Relaxed structures: amorphous SiO2/HfO2 with an oxide layer of 75% Gd and 25% Nb

Each slab has the added oxide between SiO2 below and HfO2 above. Learned potentials melted, quenched and relaxed it. DFT then relaxed only its middle, for up to 12 steps.

A slab (Gd6Hf24Nb2O110Si24), relaxed in r2SCAN:
166
Lattice="10.5 0 0 0 10.5 0 0 0 29" pbc="T T F"
O 3.696 0.195 5.052
O 1.957 2.213 5.089
O 0.95 10.071 5.139
O 6.264 9.827 5.252
O 7.103 7.134 5.425
O 8.821 9.131 5.435
Si 2.177 0.62 5.512
O 6.562 4.452 5.52
O 9.173 5.46 5.516
O 1.336 4.87 5.606
O 0.394 7.495 5.767
Si 5.102 0.3 5.908
O 3.919 3.954 5.864
Si 7.304 8.705 5.88
Si 10.387 9.056 5.923
O 5.554 1.892 6.028
Si 2.313 3.588 5.956
Si 7.601 5.665 5.962
Si 0.138 5.901 6.117
Si 5.445 3.518 6.322
O 2.238 0.575 7.12
O 4.855 10.169 7.392
O 2.057 3.175 7.503
O 6.982 8.707 7.493
O 10.259 9.547 7.465
O 7.612 5.646 7.585
O 0.058 5.784 7.731
O 5.776 3.847 7.912
Si 1.889 1.726 8.188
O 4.657 7.613 8.298
Si 5.565 8.991 8.258
O 0.335 1.472 8.584
Si 6.919 4.729 8.716
Si 10.296 10.442 8.794
O 2.002 7.173 8.933
O 8.672 0.149 9.076
Si 0.639 6.279 9.154
O 2.886 1.625 9.435
O 7.999 3.757 9.526
Si 3.554 7.16 9.454
O 6.17 9.521 9.669
O 9.963 7.196 9.795
O 3.835 5.712 10.024
O 0.897 5.017 10.148
O 0.338 9.625 10.097
O 6.522 5.483 10.164
Si 7.607 10.12 10.166
O 3.784 8.285 10.648
Si 9.959 8.433 10.847
O 7.169 0.925 11.028
Si 3.017 1.874 11.015
Si 7.459 4.326 10.973
O 8.434 9.017 11.064
O 2.745 3.47 11.328
O 4.519 1.498 11.446
O 6.196 3.365 11.473
Si 1.378 4.433 11.583
O 1.951 0.91 11.733
Si 6.061 1.754 11.822
Gd 4.411 5.098 11.942
O 8.285 4.737 12.229
O 0.068 7.879 12.229
Si 4.099 8.659 12.183
O 0.339 3.569 12.395
O 2.013 5.654 12.504
O 5.298 9.61 12.596
O 2.591 9.035 12.832
O 4.431 7.226 13.013
Si 1.95 0.072 13.118
O 6.506 1.617 13.386
O 0.434 10.266 13.644
O 4.452 3.619 13.663
Hf 1.132 7.125 13.715
Gd 9.374 3.829 13.918
O 2.854 0.797 14.186
Gd 6.402 10.087 14.498
Si 4.263 7.362 14.71
Nb 5.612 2.883 14.844
O 0.044 5.59 14.844
O 2.698 7.125 14.943
O 9.533 1.839 14.963
O 7.259 3.98 14.988
O 5.313 6.269 15.204
O 0.047 7.995 15.286
O 4.689 8.819 15.3
Nb 10.078 0.123 15.362
O 5.313 1.132 15.629
O 8.342 9.758 15.692
Si 10.014 6.632 16.034
Gd 3.344 0.122 16.167
O 8.383 6.488 16.187
O 1.09 0.365 16.406
O 5.097 3.791 16.446
Hf 6.625 5.409 16.378
O 0.075 6.628 17.583
O 6.207 6.786 17.91
Gd 8.096 8.395 17.868
O 3.313 1.498 17.968
O 9.806 4.123 18.006
O 6.906 4.33 18.048
O 3.031 9.338 18.021
O 6.155 9.487 17.952
O 9.754 1.485 18.148
O 3.069 4.061 18.128
O 10.152 9.21 18.108
O 6.555 1.795 18.239
Gd 1.196 2.844 18.194
O 3.063 6.882 18.268
Hf 4.777 2.971 18.394
Hf 1.345 8.165 18.503
Hf 4.707 8.167 18.575
Hf 8.307 2.874 18.652
Hf 9.983 0.149 19.623
Hf 6.45 0.286 19.614
Hf 3.007 5.401 19.615
Hf 10.007 5.467 19.572
Hf 3.013 0.308 19.676
Hf 6.636 5.595 19.683
O 8.158 9.704 19.66
O 1.211 4.42 19.807
O 4.9 4.418 19.782
O 8.323 6.868 19.774
O 1.34 9.602 19.915
O 1.322 1.6 20.022
O 4.699 9.623 19.984
O 4.718 1.686 20.095
O 8.32 4.333 20.093
O 1.134 6.922 20.056
O 4.908 6.922 20.139
O 8.263 1.615 20.198
O 3.022 0.499 21.747
O 6.527 0.499 21.748
O 10.025 0.499 21.749
O 3.03 5.75 21.748
O 6.531 5.749 21.744
O 10.027 5.748 21.746
O 3.03 3.027 21.948
O 6.532 3.028 21.945
O 10.03 3.027 21.946
O 3.029 8.278 21.942
O 6.528 8.277 21.939
O 10.03 8.277 21.942
Hf 1.279 1.915 22.233
Hf 4.782 1.917 22.232
Hf 8.28 1.914 22.234
Hf 1.28 7.166 22.229
Hf 4.779 7.165 22.227
Hf 8.279 7.165 22.227
Hf 3.031 4.501 23.334
Hf 6.532 4.504 23.332
Hf 10.03 4.501 23.334
Hf 6.528 9.75 23.331
Hf 3.028 9.752 23.332
Hf 10.027 9.751 23.332
O 1.276 0.547 23.706
O 4.776 0.548 23.704
O 8.277 0.548 23.709
O 1.28 5.796 23.702
O 4.782 5.797 23.701
O 8.279 5.8 23.705
O 1.279 3.355 23.762
O 4.783 3.357 23.758
O 8.28 3.358 23.758
O 1.278 8.606 23.754
O 4.779 8.605 23.755
O 8.276 8.607 23.751

A slab (Gd6Hf24Nb2O110Si24), relaxed in r2SCAN:
166
Lattice="10.5 0 0 0 10.5 0 0 0 30" pbc="T T F"
O 8.274 3.358 5.483
O 6.327 1.685 5.564
O 5.627 4.313 5.799
O 10.084 5.055 5.892
O 4.597 10.316 5.924
O 1.891 0.118 6.023
Si 6.782 3.162 6.055
O 0.167 2.249 6.198
Si 9.652 3.538 6.339
O 1.067 7.062 6.345
O 9.786 10.264 6.324
O 9.02 7.674 6.365
O 7.184 9.766 6.427
Si 5.993 0.391 6.492
O 3.303 5.57 6.64
O 3.271 8.268 6.564
Si 3.222 9.884 6.645
Si 0.534 0.724 6.727
Si 10.114 6.482 6.703
Si 8.67 9.215 6.855
Si 4.653 4.762 7.064
Si 2.508 6.942 7.057
O 6.888 3.154 7.683
O 4.352 3.371 7.901
O 9.363 3.619 7.922
O 5.704 0.952 8.016
O 5.41 5.811 8.03
O 3.261 10.345 8.197
O 9.987 6.098 8.295
O 0.81 0.624 8.356
Si 5.638 2.513 8.489
O 8.748 9.251 8.477
O 2.224 7.022 8.649
Si 9.175 4.836 8.961
O 6.569 7.898 8.975
Si 2.168 0.381 9.246
O 7.698 5.417 9.225
Si 6.348 6.304 9.23
O 2.746 1.938 9.479
Si 7.63 9.038 9.648
O 2.966 4.587 10.035
Si 2.248 6.096 10.017
O 5.696 2.644 10.072
O 6.923 10.32 10.274
O 9.46 4.144 10.37
Si 2.72 3.063 10.597
O 5.793 6.056 10.732
O 1.927 10.334 10.711
O 0.832 5.741 10.753
O 8.617 8.555 10.913
O 2.897 7.037 11.137
O 1.131 3.047 11.174
Si 0.182 4.393 11.344
Gd 6.655 1.508 11.614
O 3.275 2.364 12.018
Hf 1.466 0.845 12.345
Si 5.915 5.835 12.314
Si 9.082 9.193 12.303
O 8.38 2.534 12.399
O 0.091 9.794 12.519
Si 3.122 6.607 12.671
O 5.619 4.327 12.826
O 4.726 6.919 12.781
O 10.201 4.418 12.88
O 8.099 10.383 12.89
O 7.332 6.354 12.975
O 2.822 5.107 13.168
Si 9.539 2.992 13.365
O 9.112 8.063 13.477
O 0.252 1.908 13.558
O 2.489 7.693 13.716
O 2.547 0.146 13.828
O 6.026 1.002 13.899
Gd 3.994 3.463 13.856
O 6.575 8.888 14.292
Si 7.158 10.437 14.259
Gd 0.586 8.529 14.534
Nb 7.646 7.182 14.714
Gd 4.44 8.307 14.761
O 9.047 3.204 14.934
O 5.728 6.523 14.856
Si 2.459 0.369 15.47
O 8.028 0.028 15.685
O 0.888 0.028 15.797
O 2.927 1.918 15.753
O 7.692 5.379 15.792
O 9.303 7.624 15.793
Si 8.902 4.38 16.09
O 3.413 9.76 16.176
O 10.281 5.162 16.264
Gd 9.809 1.468 16.426
O 4.253 4.21 16.364
O 1.408 7.802 16.492
Hf 5.504 5.873 16.695
O 6.855 7.769 16.667
O 4.127 7.237 16.757
O 8.489 3.405 17.328
O 0.971 2.825 17.399
Nb 2.92 3.127 17.425
Hf 10.379 6.858 17.381
Hf 7.807 9.332 17.537
Hf 2.788 8.306 17.893
O 9.208 0.454 18.262
O 9.249 8.208 18.376
O 6.317 10.182 18.41
O 6.228 5.402 18.525
O 2.341 4.612 18.642
O 3.537 2.027 18.726
O 2.355 10.02 18.657
O 9.533 5.454 18.795
O 1.381 7.173 18.956
Hf 7.604 3.948 19.143
Hf 0.365 3.87 19.184
O 6.409 2.486 19.502
O 3.996 7.347 19.489
O 9.177 2.92 19.883
O 0.995 2.141 20.012
O 7.093 7.86 20.026
Hf 2.439 0.714 20.146
Hf 6.077 0.668 20.085
Hf 9.652 0.961 20.194
Hf 2.58 6.009 20.203
Hf 5.788 6.468 20.239
Gd 9.068 7.08 20.314
O 4.275 0.035 20.743
O 7.873 0.062 20.749
O 7.581 5.226 20.727
O 0.84 5.041 20.759
O 4.262 5.101 20.794
O 0.684 10.251 20.77
O 2.5 1.09 22.377
O 6.001 1.094 22.379
O 9.491 1.095 22.378
O 2.5 6.341 22.382
O 6.001 6.346 22.383
O 9.492 6.346 22.384
O 2.503 3.815 22.573
O 6.005 3.817 22.578
O 9.502 3.819 22.576
O 2.502 9.064 22.575
O 6.002 9.067 22.579
O 9.501 9.067 22.576
Hf 0.753 4.93 22.864
Hf 4.253 4.931 22.864
Hf 7.752 4.935 22.867
Hf 0.753 10.179 22.86
Hf 4.254 10.18 22.861
Hf 7.752 10.184 22.864
Hf 2.503 2.343 23.96
Hf 6.003 2.344 23.964
Hf 9.502 2.345 23.962
Hf 2.503 7.594 23.965
Hf 6.003 7.595 23.968
Hf 9.501 7.596 23.967
O 0.75 1.049 24.33
O 4.252 1.049 24.332
O 7.751 1.051 24.34
O 0.751 6.3 24.335
O 4.253 6.299 24.337
O 7.75 6.302 24.346
O 0.754 3.49 24.389
O 4.252 3.49 24.39
O 7.754 3.492 24.39
O 0.753 8.742 24.39
O 4.252 8.742 24.392
O 7.754 8.743 24.393

A slab (Gd6Hf24Nb2O110Si24), relaxed in r2SCAN:
166
Lattice="10.5 0 0 0 10.5 0 0 0 30" pbc="T T F"
O 10.432 10.447 5.332
O 2.629 0.649 5.433
O 0.204 5.222 5.43
O 2.8 4.302 5.55
O 7.85 9.579 5.456
O 0.784 2.546 5.611
O 8.093 5.905 5.621
O 5.471 4.987 5.662
O 6.049 7.687 5.815
O 9.876 7.841 5.784
O 5.212 10.276 5.829
Si 1.084 0.961 5.914
Si 1.238 4.073 6.011
Si 9.383 9.387 6.025
O 4.524 2.376 6.146
Si 6.55 6.152 6.128
Si 9.622 6.257 6.131
Si 4.257 4.004 6.245
Si 6.425 9.243 6.213
Si 4.026 0.804 6.302
O 1.032 0.646 7.502
O 1.184 4.244 7.623
O 9.28 9.691 7.631
O 6.723 6.075 7.723
O 9.85 6.064 7.75
O 3.598 0.367 7.835
O 4.113 4.438 7.803
O 6.734 9.429 7.816
Si 2.177 0.593 8.624
Si 0.467 5.274 8.643
Si 8.024 10.09 8.579
O 7.815 1.216 8.669
O 5.628 2.714 8.949
Si 4.717 4.046 9.235
Si 6.291 6.486 9.235
O 1.561 6.271 9.31
O 5.112 7.62 9.389
O 2.549 1.896 9.493
Si 6.802 1.927 9.676
O 1.572 10.101 9.755
O 10.315 4.46 9.892
O 5.721 5.114 9.86
O 8.274 9.547 10.06
O 3.533 3.987 10.33
O 7.485 6.852 10.277
O 6.203 0.841 10.777
O 7.746 2.654 10.828
Si 2.792 2.66 10.877
Si 1.922 6.583 10.859
Si 4.44 7.957 10.869
O 3.453 9.2 11.036
O 3.497 6.636 11.199
Si 1.734 9.506 11.292
Si 0.32 4.162 11.407
O 1.241 7.938 11.358
O 1.335 2.908 11.513
Si 8.852 9.606 11.549
O 10.394 9.939 11.714
Si 7.205 1.529 11.906
O 1.278 5.447 11.854
Si 7.146 7.195 11.854
O 5.707 7.964 11.883
O 3.756 2.125 12.044
O 8.333 8.265 12.329
O 9.645 3.938 12.447
O 8.236 0.401 12.451
O 1.949 10.232 12.792
O 7.208 6.004 12.91
O 6.303 2.295 13.002
Si 4.751 1.702 13.242
O 4.764 0.131 13.391
Gd 10.403 0.145 14.034
Si 9.816 3.688 14.1
O 10.301 2.196 14.348
Gd 2.149 6.113 14.259
O 0.158 7.734 14.327
Hf 3.224 9.779 14.332
O 3.573 7.937 14.389
Gd 6.102 4.42 14.5
O 4.497 2.492 14.636
O 0.297 4.896 14.561
Gd 8.756 6.362 14.589
O 8.37 4.13 14.671
O 4.118 5.358 14.865
O 1.474 9.879 15.519
O 6.851 6.398 15.67
O 6.68 0.487 15.753
O 3.96 0.115 16.024
O 9.347 9.823 15.962
Nb 0.271 8.261 16.144
Gd 4.801 6.985 16.162
O 1.795 6.918 16.317
Nb 5.275 1.586 16.36
O 6.307 3.299 16.432
O 9.231 7.293 16.715
Hf 7.9 10.392 17.312
O 8.835 1.678 17.687
O 3.856 2.046 17.816
O 3.757 8.27 17.787
Gd 2.503 10.418 17.772
O 6.709 8.702 17.887
O 8.483 4.964 18.033
O 5.813 5.855 17.954
O 1 8.604 18.038
O 6.313 1.277 18.084
O 1.148 1.739 18.06
Hf 7.561 3.194 18.142
O 3.422 5.084 18.074
Hf 7.548 6.798 18.109
O 0.945 5.01 18.248
Hf 2.313 6.777 18.408
Hf 2.305 3.406 18.558
O 9.086 10.068 19.009
Hf 10.175 1.501 19.399
O 3.904 10.382 19.442
O 6.139 3.434 19.514
O 9.081 6.979 19.482
Hf 5.07 8.631 19.474
Hf 9.971 5.003 19.557
Hf 4.878 5.177 19.629
Hf 4.971 1.63 19.691
O 8.987 3.171 19.71
Hf 10.292 8.621 19.673
O 3.796 6.929 19.828
O 3.639 3.333 20.04
O 1.063 6.924 20.013
O 0.947 3.267 20.092
O 6.468 6.938 20.091
O 0.922 10.355 20.081
O 6.271 10.44 20.128
O 5.034 8.662 21.539
O 10.321 5.189 21.625
O 10.272 1.488 21.693
O 5.091 5.273 21.685
O 10.329 8.56 21.725
O 5.166 1.66 21.834
O 2.432 5.163 21.836
O 2.354 8.625 21.777
O 2.372 1.507 21.922
Hf 1.531 3.371 22.064
O 7.627 4.864 22.126
Hf 1.325 6.826 22.083
Hf 1.243 10.322 22.147
Hf 6.358 10.32 22.07
Hf 6.568 6.69 22.253
O 7.603 8.716 22.297
O 7.677 1.232 22.722
Hf 6.479 3.169 23.212
Hf 3.842 8.598 23.191
Hf 9.206 5.049 23.31
Hf 3.961 5.299 23.345
Hf 9.264 8.391 23.348
Hf 3.893 1.412 23.444
Hf 9.438 1.712 23.443
O 3.118 3.376 23.514
O 0.202 3.375 23.59
O 5.19 7.128 23.628
O 5.137 10.135 23.64
O 0.011 6.801 23.652
O 2.698 6.916 23.681
O 8.071 6.742 23.771
O 2.587 10.259 23.753
O 10.11 10.286 23.796
O 5.65 4.655 24.132
O 8.289 3.321 24.152
O 5.419 2.102 24.452

A slab (Gd6Hf24Nb2O110Si24), relaxed in r2SCAN:
166
Lattice="10.5 0 0 0 10.5 0 0 0 29" pbc="T T F"
O 8.019 7.15 5.215
O 6.321 9.27 5.32
O 5.318 6.712 5.466
O 4.869 4.063 5.607
O 8.17 0.663 5.67
O 5.598 1.404 5.842
Si 6.573 7.713 5.793
O 0.346 6.641 5.862
O 3.066 2.214 6.02
Si 6.651 0.181 6.107
O 2.818 5.676 6.113
Si 4.449 5.534 6.207
O 0.367 1.914 6.258
Si 4.62 2.615 6.34
Si 9.285 6.987 6.253
O 8.524 3.012 6.439
Si 9.27 1.555 6.535
O 1.88 10.378 6.585
Si 1.857 1.486 6.817
Si 1.638 6.504 6.864
O 9.398 8.479 6.905
O 8.886 5.684 7.136
O 2.342 7.92 7.184
O 6.735 7.722 7.412
Si 8.494 4.187 7.552
O 6.513 10.289 7.705
O 4.791 5.529 7.802
Si 1.972 9.331 7.818
O 9.37 0.597 7.858
O 4.869 2.918 7.941
Si 9.541 9.507 8.162
O 7.057 4.287 8.252
O 1.124 5.967 8.33
O 2.27 1.735 8.405
Si 6.81 8.898 8.522
O 9.59 3.572 8.58
Si 5.484 4.293 8.597
O 0.569 9.319 8.655
O 3.149 9.835 8.81
O 8.328 9.052 9.152
Si 2.895 0.797 9.56
O 2.683 4.216 9.643
O 5.772 8.483 9.644
Si 1.601 5.409 9.776
Si 9.574 3.809 10.231
O 5.155 4.153 10.177
O 3.971 1.795 10.264
Si 3.748 3.408 10.595
O 0.375 4.739 10.62
O 2.13 6.664 10.648
O 1.884 0.423 10.748
O 8.304 4.623 10.84
O 9.722 2.353 10.929
Si 5.77 7.95 11.162
O 6.429 6.485 11.371
O 4.211 8.032 11.589
Si 7.824 5.774 11.927
Si 2.754 7.44 11.93
O 6.622 9.065 11.967
O 3.278 3.506 12.13
O 8.932 6.907 12.105
Si 1.667 10.389 12.235
O 1.713 8.72 12.254
O 0.037 0.217 12.478
Si 9.778 1.769 12.454
O 8.362 1.546 13.109
O 2.89 6.403 13.144
Gd 9.729 8.51 13.268
O 2.545 0.594 13.361
O 0.234 2.707 13.357
O 7.538 5.048 13.363
Gd 1.526 4.588 13.523
Si 6.469 9.463 13.523
O 5.678 0.383 13.784
Gd 4.151 2.341 13.882
O 5.108 4.367 14.136
O 7.97 9.61 14.151
O 0.33 6.64 14.339
O 5.636 8.29 14.29
Si 6.666 4.483 14.629
O 2.423 3.2 14.796
Gd 4.445 6.458 14.95
Hf 7.821 1.164 15.037
O 0.486 9.249 15.002
O 7.163 3.04 15.122
Gd 1.154 1.365 15.186
O 3.013 8.281 15.287
Nb 1.268 7.655 15.629
Gd 4.551 9.823 15.642
O 6.527 5.606 15.828
O 9.562 1.012 15.963
O 2.512 5.882 15.987
O 3.075 0.813 16.071
O 6.405 0.441 16.244
O 4.682 7.04 17.449
O 0.598 7.367 17.471
O 1.115 1.977 17.641
O 4.632 4.57 17.818
O 8.214 7.084 17.797
O 1.097 9.979 17.82
O 8.023 1.89 17.873
O 8.302 4.648 17.853
Hf 2.984 5.75 17.943
Hf 6.412 5.859 17.922
O 4.541 9.791 17.871
Hf 9.784 0.719 18.049
O 4.647 1.796 17.978
O 0.97 4.847 17.954
O 8.154 9.887 17.961
Hf 2.835 0.752 18.121
Hf 6.383 0.692 18.243
Nb 9.78 5.92 18.321
O 2.761 7.369 19.167
Hf 1.101 3.269 19.3
Hf 4.57 8.415 19.278
Hf 8.072 8.497 19.331
Hf 1.078 8.628 19.293
Hf 4.624 3.235 19.362
Hf 8.081 3.243 19.356
O 6.305 7.346 19.373
O 9.883 2.144 19.522
O 2.787 2.154 19.587
O 6.373 2.148 19.733
O 2.857 4.635 19.737
O 6.4 4.666 19.683
O 9.889 7.293 19.685
O 9.819 4.65 19.849
O 2.811 9.85 19.778
O 6.324 9.816 19.799
O 9.889 9.86 19.771
O 1.094 3.47 21.441
O 4.59 3.471 21.444
O 8.099 3.473 21.444
O 1.089 8.721 21.436
O 4.599 8.722 21.437
O 8.094 8.723 21.436
O 1.098 0.749 21.625
O 4.593 0.75 21.63
O 8.095 0.749 21.63
O 1.095 5.995 21.634
O 4.594 5.997 21.632
O 8.093 5.998 21.632
Hf 2.844 4.878 21.927
Hf 6.343 4.881 21.924
Hf 9.844 4.879 21.927
Hf 2.844 10.132 21.915
Hf 6.344 10.132 21.918
Hf 9.846 10.13 21.917
Hf 1.097 2.214 23.023
Hf 4.593 2.214 23.025
Hf 8.097 2.214 23.023
Hf 1.094 7.465 23.021
Hf 4.595 7.466 23.021
Hf 8.094 7.469 23.021
O 2.844 1.062 23.45
O 6.344 1.068 23.446
O 9.848 1.065 23.443
O 2.84 3.505 23.4
O 6.345 3.508 23.395
O 9.849 3.507 23.401
O 6.343 6.318 23.45
O 9.842 6.317 23.449
O 2.842 8.755 23.383
O 6.346 8.761 23.393
O 9.843 8.759 23.392
O 2.846 6.315 23.453

A slab (Gd6Hf24Nb2O110Si24), relaxed in r2SCAN:
166
Lattice="10.5 0 0 0 10.5 0 0 0 30" pbc="T T F"
O 5.676 0.878 5.463
O 5.989 3.707 5.595
O 4.788 8.552 5.679
O 7.83 5.786 5.871
O 5.156 6.067 6.226
Si 5.959 2.256 6.346
O -0.001 6.681 6.318
Si 5.198 10.013 6.282
Si 6.423 5.077 6.372
O 2.629 6.923 6.358
Si 4.192 7.309 6.585
O 2.158 2.069 6.74
O 1.403 4.589 6.735
Si 8.938 6.659 6.726
O 8.448 8.192 6.719
O 8.978 0.225 6.954
O 7.445 2.252 6.969
O 3.774 10.405 6.952
Si 1.363 6.176 7.058
O 10.113 2.678 7.261
O 6.44 9.789 7.304
O 4.737 2.256 7.446
Si 1.163 3.161 7.421
Si 3.377 1.341 7.535
Si 8.029 9.513 7.512
Si 8.837 1.728 7.566
O 6.666 4.734 7.966
O 8.926 6.031 8.236
O 4.245 7.67 8.183
O 1.363 6.406 8.686
O 6.693 7.176 8.807
Si 7.486 5.762 8.92
O 2.813 1.052 9.033
O 1.645 3.34 8.977
O 8.263 9.516 9.122
O 8.643 1.626 9.174
Si 5.213 7.354 9.423
Si 2.609 2.387 9.946
Si 7.997 0.437 10.034
O 0.295 8.366 10.016
Si 0.822 6.884 10.088
O 6.454 1.004 10.215
O 4.228 2.663 10.253
O 7.696 5.245 10.415
O 4.643 6.152 10.411
O 5.247 8.602 10.493
O 10.285 5.829 10.787
Si 5.242 1.684 11.047
O 2.18 6.862 10.997
O 8.708 0.252 11.433
O 1.891 2.263 11.403
Si 8.806 5.783 11.497
Si 3.418 5.981 11.484
O 4.449 0.368 11.583
O 3.121 4.441 11.751
Gd 9.783 8.934 11.765
Si 5.176 9.455 11.845
O 8.47 7.242 12.035
O 5.69 2.421 12.45
Si 2.147 3.413 12.551
O 6.627 9.489 12.595
O 8.791 4.654 12.683
O 0.819 4.22 12.953
O 3.501 6.601 13.028
O 1.345 8.674 13.017
O 4.194 8.909 13.046
Si 2.801 8.065 13.374
Si 9.95 4.407 13.773
Si 7.594 9.965 13.841
O 2.785 2.867 13.912
Si 6.034 2.097 13.982
O 9.167 9.584 13.973
O 7.296 1.063 14.091
O 9.725 3.008 14.637
O 6.506 3.489 14.716
O 10.05 5.64 14.817
O 2.797 8.188 14.998
O 4.969 1.433 15.062
Gd 0.65 9.277 15.12
O 6.869 9.268 15.143
Gd 5.077 7.973 15.212
O 0.995 0.921 15.868
Gd 2.979 2.329 15.906
O 6.167 6.137 15.879
Nb 10.021 2.11 16.288
Nb 6.466 4.419 16.375
O 8.648 0.908 16.468
Gd 6.424 0.413 16.588
O 1.053 3.575 16.843
O 4.747 3.622 16.837
Gd 0.006 5.839 16.844
O 8.322 3.861 16.889
O 0.766 8.013 16.902
O 4.914 9.207 16.941
O 9.998 2.12 18.443
O 9.358 7.039 18.434
O 3.002 2.16 18.471
O 6.474 2.174 18.489
O 6.452 4.708 18.568
O 3.054 7.442 18.587
O 2.879 9.954 18.634
O 2.948 4.667 18.748
O 6.459 7.505 18.69
Hf 1.317 8.655 18.746
O 9.946 9.707 18.749
O 6.704 10.024 18.663
O 10.046 4.605 18.781
Hf 4.673 3.403 18.942
Hf 8.237 3.391 18.935
Hf 4.685 8.642 18.871
Hf 1.283 3.393 18.96
Hf 8.181 8.551 19.124
Hf 10.002 0.69 20.132
Hf 2.961 0.774 20.131
O 1.079 7.149 20.088
Hf 6.502 0.835 20.172
Hf 9.862 6.037 20.202
Hf 2.942 6.087 20.152
Hf 6.407 6.087 20.174
O 1.214 1.891 20.315
O 4.721 1.918 20.336
O 8.277 1.901 20.312
O 4.694 7.157 20.425
O 4.748 9.914 20.526
O 4.769 4.649 20.588
O 8.165 4.649 20.559
O 1.228 4.668 20.647
O 8.165 7.215 20.628
O 1.233 9.896 20.607
O 8.235 9.917 20.675
O 2.97 0.56 22.267
O 6.47 0.564 22.268
O 9.963 0.565 22.268
O 2.971 5.81 22.267
O 6.469 5.813 22.266
O 9.962 5.814 22.267
O 2.975 3.284 22.459
O 6.475 3.287 22.464
O 9.974 3.289 22.464
O 2.975 8.535 22.46
O 6.476 8.538 22.465
O 9.973 8.539 22.464
Hf 1.225 4.401 22.751
Hf 4.724 4.402 22.751
Hf 8.223 4.404 22.754
Hf 1.225 9.651 22.751
Hf 4.726 9.652 22.752
Hf 8.223 9.655 22.756
Hf 2.975 7.064 23.849
Hf 2.975 1.815 23.851
Hf 6.474 1.816 23.854
Hf 9.973 1.818 23.853
Hf 6.475 7.065 23.853
Hf 9.973 7.068 23.852
O 1.221 0.522 24.221
O 4.725 0.522 24.224
O 8.22 0.525 24.228
O 1.221 5.772 24.219
O 4.724 5.771 24.222
O 8.22 5.774 24.226
O 1.227 2.963 24.277
O 4.723 2.963 24.278
O 8.226 2.967 24.279
O 1.227 8.213 24.277
O 4.724 8.213 24.278
O 8.226 8.216 24.28
